Relaxed crystal structures

LuAgAl (P-62m), relaxed in r2SCAN:
{"group": "P-62m", "cell": {"a": 7.109, "c": 4.148}, "sites": [["Lu", "3f", 0.4163, 0, 0], ["Ag", "1a", 0, 0, 0], ["Ag", "2d", "1/3", "2/3", 0.5], ["Al", "3g", 0.7616, 0, 0.5]]}

Lu3AgAu2Al3 (P-62m), relaxed in r2SCAN:
{"group": "P-62m", "cell": {"a": 7.091, "c": 4.113}, "sites": [["Lu", "3f", 0.4185, 0, 0], ["Ag", "1a", 0, 0, 0], ["Au", "2d", "1/3", "2/3", 0.5], ["Al", "3g", 0.7583, 0, 0.5]]}

Lu3Pd2Al4 (P-62m), relaxed in r2SCAN:
{"group": "P-62m", "cell": {"a": 7.173, "c": 3.901}, "sites": [["Lu", "3f", 0.4144, 0, 0], ["Al", "1a", 0, 0, 0], ["Pd", "2d", "1/3", "2/3", 0.5], ["Al", "3g", 0.7482, 0, 0.5]]}

Lu3PdAl5 (P-62m), relaxed in r2SCAN:
{"group": "P-62m", "cell": {"a": 6.846, "c": 4.3}, "sites": [["Lu", "3f", 0.4186, 0, 0], ["Pd", "1a", 0, 0, 0], ["Al", "2d", "1/3", "2/3", 0.5], ["Al", "3g", 0.7649, 0, 0.5]]}

Lu3AuAl5 (P-62m), relaxed in r2SCAN:
{"group": "P-62m", "cell": {"a": 6.901, "c": 4.292}, "sites": [["Lu", "3f", 0.4204, 0, 0], ["Au", "1a", 0, 0, 0], ["Al", "2d", "1/3", "2/3", 0.5], ["Al", "3g", 0.7588, 0, 0.5]]}

Lu3NiAl5 (P-62m), relaxed in r2SCAN:
{"group": "P-62m", "cell": {"a": 6.808, "c": 4.208}, "sites": [["Lu", "3f", 0.4065, 0, 0], ["Ni", "1a", 0, 0, 0], ["Al", "2d", "1/3", "2/3", 0.5], ["Al", "3g", 0.7694, 0, 0.5]]}

Lu3Au2Al4 (P-62m), relaxed in r2SCAN:
{"group": "P-62m", "cell": {"a": 7.268, "c": 3.926}, "sites": [["Lu", "3f", 0.4067, 0, 0], ["Al", "1a", 0, 0, 0], ["Au", "2d", "1/3", "2/3", 0.5], ["Al", "3g", 0.7487, 0, 0.5]]}

Lu3PdAg2Al3 (P-62m), relaxed in r2SCAN:
{"group": "P-62m", "cell": {"a": 7.049, "c": 4.142}, "sites": [["Lu", "3f", 0.4096, 0, 0], ["Pd", "1a", 0, 0, 0], ["Ag", "2d", "1/3", "2/3", 0.5], ["Al", "3g", 0.7684, 0, 0.5]]}

Lu3PtAg2Al3 (P-62m), relaxed in r2SCAN:
{"group": "P-62m", "cell": {"a": 7.055, "c": 4.131}, "sites": [["Lu", "3f", 0.4076, 0, 0], ["Pt", "1a", 0, 0, 0], ["Ag", "2d", "1/3", "2/3", 0.5], ["Al", "3g", 0.7685, 0, 0.5]]}

Lu3RhAg2Al3 (P-62m), relaxed in r2SCAN:
{"group": "P-62m", "cell": {"a": 6.982, "c": 4.191}, "sites": [["Lu", "3f", 0.4051, 0, 0], ["Rh", "1a", 0, 0, 0], ["Ag", "2d", "1/3", "2/3", 0.5], ["Al", "3g", 0.7724, 0, 0.5]]}

Lu3RhAl5 (P-62m), relaxed in r2SCAN:
{"group": "P-62m", "cell": {"a": 6.837, "c": 4.289}, "sites": [["Lu", "3f", 0.4142, 0, 0], ["Rh", "1a", 0, 0, 0], ["Al", "2d", "1/3", "2/3", 0.5], ["Al", "3g", 0.7693, 0, 0.5]]}

Lu3RuAl5 (P-62m), relaxed in r2SCAN:
{"group": "P-62m", "cell": {"a": 6.827, "c": 4.312}, "sites": [["Lu", "3f", 0.4149, 0, 0], ["Ru", "1a", 0, 0, 0], ["Al", "2d", "1/3", "2/3", 0.5], ["Al", "3g", 0.7715, 0, 0.5]]}

Lu3IrAg2Al3 (P-62m), relaxed in r2SCAN:
{"group": "P-62m", "cell": {"a": 7.009, "c": 4.169}, "sites": [["Lu", "3f", 0.404, 0, 0], ["Ir", "1a", 0, 0, 0], ["Ag", "2d", "1/3", "2/3", 0.5], ["Al", "3g", 0.772, 0, 0.5]]}
